Relaxed structures: P-3m1 ZrS2(0001) on F-43m DyNiSb(110)

10 cells of ZrS2(0001) on 4 of DyNiSb(110), with [1-100] along [001]; the film is strained by −1.2% and −3.2% in the plane and +2.6% along its normal. The learned potential PET-MAD placed the film on the substrate, for up to three pairs of terminations. DFT then relaxed up to 6 Å on each side of the interface, with the rest of the substrate held and the rest of the film rigid, and the same atoms of each slab alone.

The interface (40 Dy, 40 Ni, 80 S, 40 Sb and 40 Zr atoms), relaxed in r2SCAN+rVV10:
240
Lattice="0 6.2937 0 -17.8012 0 0 0 0 57.6" pbc="T T F"
Sb -15.576 0.064 7.143
Sb -11.126 0.064 7.143
Sb -6.675 0.064 7.143
Sb -2.225 0.064 7.143
Dy -15.579 3.194 7.202
Dy -11.129 3.194 7.202
Dy -6.678 3.194 7.202
Dy -2.228 3.194 7.202
Ni -13.354 1.507 7.395
Ni -8.904 1.507 7.395
Ni -4.454 1.507 7.395
Ni -0.004 1.507 7.395
Sb -13.353 3.159 9.434
Sb -8.903 3.159 9.434
Sb -4.453 3.159 9.434
Sb -0.002 3.159 9.434
Ni -15.576 4.696 9.452
Ni -11.126 4.696 9.452
Ni -6.676 4.696 9.452
Ni -2.225 4.696 9.452
Dy -13.351 6.29 9.457
Dy -8.9 6.29 9.457
Dy -4.45 6.29 9.457
Dy 0 6.29 9.457
Sb -15.576 0 11.688
Sb -11.126 0 11.688
Sb -6.675 0 11.688
Sb -2.225 0 11.688
Ni -13.351 1.573 11.688
Ni -8.901 1.573 11.688
Ni -4.45 1.573 11.688
Ni 0 1.573 11.688
Dy -15.576 3.147 11.688
Dy -11.126 3.147 11.688
Dy -6.675 3.147 11.688
Dy -2.225 3.147 11.688
Dy -13.351 0 13.913
Dy -8.901 0 13.913
Dy -4.45 0 13.913
Dy 0 0 13.913
Sb -13.351 3.147 13.913
Sb -8.901 3.147 13.913
Sb -4.45 3.147 13.913
Sb 0 3.147 13.913
Ni -15.576 4.72 13.913
Ni -11.126 4.72 13.913
Ni -6.675 4.72 13.913
Ni -2.225 4.72 13.913
Sb -15.576 0 16.138
Sb -11.126 0 16.138
Sb -6.675 0 16.138
Sb -2.225 0 16.138
Ni -13.351 1.573 16.138
Ni -8.901 1.573 16.138
Ni -4.45 1.573 16.138
Ni 0 1.573 16.138
Dy -15.576 3.147 16.138
Dy -11.126 3.147 16.138
Dy -6.675 3.147 16.138
Dy -2.225 3.147 16.138
Dy -13.351 0 18.363
Dy -8.901 0 18.363
Dy -4.45 0 18.363
Dy 0 0 18.363
Sb -13.351 3.147 18.363
Sb -8.901 3.147 18.363
Sb -4.45 3.147 18.363
Sb 0 3.147 18.363
Ni -15.576 4.72 18.363
Ni -11.126 4.72 18.363
Ni -6.675 4.72 18.363
Ni -2.225 4.72 18.363
Sb -15.576 0 20.588
Sb -11.126 0 20.588
Sb -6.675 0 20.588
Sb -2.225 0 20.588
Ni -13.351 1.573 20.588
Ni -8.901 1.573 20.588
Ni -4.45 1.573 20.588
Ni 0 1.573 20.588
Dy -15.576 3.147 20.588
Dy -11.126 3.147 20.588
Dy -6.675 3.147 20.588
Dy -2.225 3.147 20.588
Sb -13.332 3.134 22.77
Sb -8.894 3.146 22.777
Sb -4.457 3.146 22.777
Sb -0.019 3.134 22.77
Ni -15.576 4.727 22.78
Ni -11.124 4.731 22.793
Ni -2.227 4.731 22.793
Ni -6.676 4.752 22.78
Dy -13.341 6.279 22.831
Dy -0.01 6.279 22.831
Dy -8.9 0.001 22.86
Dy -4.452 0.001 22.86
Dy -15.576 3.063 24.892
Dy -11.096 3.138 24.969
Dy -2.255 3.138 24.969
Dy -6.676 3.202 24.98
Ni -13.346 1.526 25.069
Ni -0.005 1.526 25.068
Ni -8.898 1.582 25.064
Ni -4.454 1.582 25.063
Sb -15.576 6.255 25.079
Sb -11.143 0.017 25.155
Sb -2.208 0.017 25.154
Sb -6.676 0.1 25.159
Sb -17.783 3.3 26.912
Sb -13.369 3.3 26.912
Sb -8.908 3.408 27.044
Sb -4.443 3.407 27.044
Ni -15.577 4.632 27.128
Ni -6.675 4.766 27.079
Ni -11.247 4.736 27.251
Ni -2.105 4.735 27.25
Dy -17.694 0.074 27.573
Dy -13.46 0.074 27.573
Dy -8.962 0.277 27.559
Dy -4.388 0.276 27.559
S -15.578 5.145 29.312
S -17.436 1.984 29.514
S -13.719 1.983 29.515
S -11.822 5.117 29.466
S -1.532 5.117 29.465
S -10.131 1.884 29.696
S -3.224 1.884 29.696
S -6.678 1.875 29.786
S -8.371 5.085 29.827
S -4.985 5.086 29.826
Zr -15.578 0.899 30.984
Zr -17.361 4.045 31.03
Zr -13.794 4.045 31.031
Zr -12.002 0.871 31.148
Zr -1.353 0.872 31.148
Zr -10.249 4.008 31.235
Zr -3.106 4.009 31.234
Zr -8.452 0.859 31.389
Zr -4.903 0.859 31.388
Zr -6.677 3.966 31.375
S -15.578 2.988 32.464
S -17.307 6.095 32.492
S -13.849 6.095 32.493
S -12.105 2.971 32.588
S -1.25 2.971 32.587
S -10.325 6.076 32.719
S -3.03 6.076 32.718
S -8.526 2.972 32.787
S -4.828 2.972 32.786
S -6.677 6.069 32.84
S -17.358 1.875 35.618
S -13.798 1.875 35.618
S -10.238 1.875 35.618
S -6.678 1.875 35.618
S -3.117 1.875 35.618
S -15.578 5.022 35.618
S -12.018 5.022 35.618
S -8.458 5.022 35.618
S -4.898 5.022 35.618
S -1.337 5.022 35.618
Zr -15.579 0.817 37.097
Zr -12.018 0.817 37.097
Zr -8.458 0.817 37.097
Zr -4.898 0.817 37.097
Zr -1.338 0.817 37.097
Zr -17.359 3.964 37.097
Zr -13.799 3.964 37.097
Zr -10.238 3.964 37.097
Zr -6.678 3.964 37.097
Zr -3.118 3.964 37.097
S -15.578 2.906 38.577
S -12.018 2.906 38.577
S -8.458 2.906 38.577
S -4.898 2.906 38.577
S -1.337 2.906 38.577
S -17.358 6.052 38.577
S -13.798 6.052 38.577
S -10.238 6.052 38.577
S -6.678 6.052 38.577
S -3.118 6.052 38.577
S -17.358 1.875 41.627
S -13.798 1.875 41.627
S -10.238 1.875 41.627
S -6.678 1.875 41.627
S -3.117 1.875 41.627
S -15.578 5.022 41.627
S -12.018 5.022 41.627
S -8.458 5.022 41.627
S -4.898 5.022 41.627
S -1.337 5.022 41.627
Zr -15.579 0.817 43.107
Zr -12.018 0.817 43.107
Zr -8.458 0.817 43.107
Zr -4.898 0.817 43.107
Zr -1.338 0.817 43.107
Zr -17.359 3.964 43.107
Zr -13.799 3.964 43.107
Zr -10.238 3.964 43.107
Zr -6.678 3.964 43.107
Zr -3.118 3.964 43.107
S -15.578 2.906 44.586
S -12.018 2.906 44.586
S -8.458 2.906 44.586
S -4.898 2.906 44.586
S -1.337 2.906 44.586
S -17.358 6.052 44.586
S -13.798 6.052 44.586
S -10.238 6.052 44.586
S -6.678 6.052 44.586
S -3.118 6.052 44.586
S -17.358 1.854 47.533
S -13.798 1.854 47.533
S -10.238 1.854 47.533
S -6.678 1.854 47.533
S -3.117 1.854 47.533
S -15.578 5.001 47.533
S -12.018 5.001 47.533
S -8.458 5.001 47.533
S -4.898 5.001 47.533
S -1.337 5.001 47.533
Zr -15.581 0.804 49.007
Zr -12.021 0.804 49.007
Zr -8.461 0.804 49.007
Zr -4.9 0.804 49.007
Zr -1.34 0.804 49.007
Zr -17.361 3.951 49.007
Zr -13.801 3.951 49.007
Zr -10.241 3.951 49.007
Zr -6.68 3.951 49.007
Zr -3.12 3.951 49.007
S -15.576 2.884 50.487
S -12.015 2.884 50.487
S -8.455 2.884 50.487
S -4.895 2.884 50.487
S -1.335 2.884 50.487
S -17.356 6.031 50.487
S -13.796 6.031 50.487
S -10.235 6.031 50.487
S -6.675 6.031 50.487
S -3.115 6.031 50.487

The strained slab of P-3m1 ZrS2(0001) alone (80 S and 40 Zr atoms), relaxed in r2SCAN+rVV10:
120
Lattice="0 6.2937 0 -17.8012 0 0 0 0 34.56" pbc="T T F"
S -17.371 1.871 6.892
S -13.811 1.871 6.891
S -10.25 1.871 6.891
S -6.69 1.87 6.891
S -3.13 1.871 6.892
S -15.591 5.019 6.891
S -12.03 5.018 6.891
S -8.471 5.018 6.891
S -4.91 5.017 6.892
S -1.351 5.018 6.892
Zr -15.591 0.811 8.369
Zr -12.031 0.81 8.367
Zr -8.471 0.81 8.369
Zr -4.911 0.809 8.369
Zr -1.351 0.81 8.37
Zr -17.371 3.957 8.368
Zr -13.811 3.957 8.367
Zr -10.251 3.957 8.369
Zr -6.691 3.956 8.367
Zr -3.13 3.956 8.37
S -15.591 2.9 9.846
S -12.031 2.899 9.845
S -8.471 2.9 9.846
S -4.91 2.899 9.846
S -1.349 2.9 9.847
S -17.37 6.047 9.846
S -13.81 6.047 9.845
S -10.251 6.047 9.846
S -6.691 6.046 9.846
S -3.13 6.047 9.847
S -17.369 1.848 12.784
S -13.809 1.848 12.784
S -10.249 1.848 12.784
S -6.688 1.848 12.784
S -3.128 1.848 12.784
S -15.589 4.995 12.784
S -12.029 4.995 12.784
S -8.469 4.995 12.784
S -4.908 4.995 12.784
S -1.348 4.995 12.784
Zr -15.589 0.79 14.264
Zr -12.029 0.79 14.264
Zr -8.469 0.79 14.264
Zr -4.909 0.79 14.264
Zr -1.348 0.79 14.264
Zr -17.369 3.937 14.264
Zr -13.809 3.937 14.264
Zr -10.249 3.937 14.264
Zr -6.689 3.937 14.264
Zr -3.128 3.937 14.264
S -15.589 2.878 15.744
S -12.029 2.878 15.744
S -8.469 2.878 15.744
S -4.908 2.878 15.744
S -1.348 2.878 15.744
S -17.369 6.025 15.744
S -13.809 6.025 15.744
S -10.249 6.025 15.744
S -6.689 6.025 15.744
S -3.128 6.025 15.744
S -17.369 1.848 18.794
S -13.809 1.848 18.794
S -10.249 1.848 18.794
S -6.688 1.848 18.794
S -3.128 1.848 18.794
S -15.589 4.995 18.794
S -12.029 4.995 18.794
S -8.469 4.995 18.794
S -4.908 4.995 18.794
S -1.348 4.995 18.794
Zr -15.589 0.79 20.273
Zr -12.029 0.79 20.273
Zr -8.469 0.79 20.273
Zr -4.909 0.79 20.273
Zr -1.348 0.79 20.273
Zr -17.369 3.937 20.273
Zr -13.809 3.937 20.273
Zr -10.249 3.937 20.273
Zr -6.689 3.937 20.273
Zr -3.128 3.937 20.273
S -15.589 2.878 21.753
S -12.029 2.878 21.753
S -8.469 2.878 21.753
S -4.908 2.878 21.753
S -1.348 2.878 21.753
S -17.369 6.025 21.753
S -13.809 6.025 21.753
S -10.249 6.025 21.753
S -6.689 6.025 21.753
S -3.128 6.025 21.753
S -17.369 1.827 24.7
S -13.809 1.827 24.7
S -10.249 1.827 24.7
S -6.688 1.827 24.7
S -3.128 1.827 24.7
S -15.589 4.973 24.7
S -12.029 4.973 24.7
S -8.469 4.973 24.7
S -4.908 4.973 24.7
S -1.348 4.973 24.7
Zr -15.592 0.777 26.174
Zr -12.031 0.777 26.174
Zr -8.471 0.777 26.174
Zr -4.911 0.777 26.174
Zr -1.351 0.777 26.174
Zr -17.372 3.923 26.174
Zr -13.812 3.923 26.174
Zr -10.251 3.923 26.174
Zr -6.691 3.923 26.174
Zr -3.131 3.923 26.174
S -15.586 2.857 27.653
S -12.026 2.857 27.653
S -8.466 2.857 27.653
S -4.906 2.857 27.653
S -1.345 2.857 27.653
S -17.366 6.004 27.653
S -13.806 6.004 27.653
S -10.246 6.004 27.653
S -6.686 6.004 27.653
S -3.126 6.004 27.653
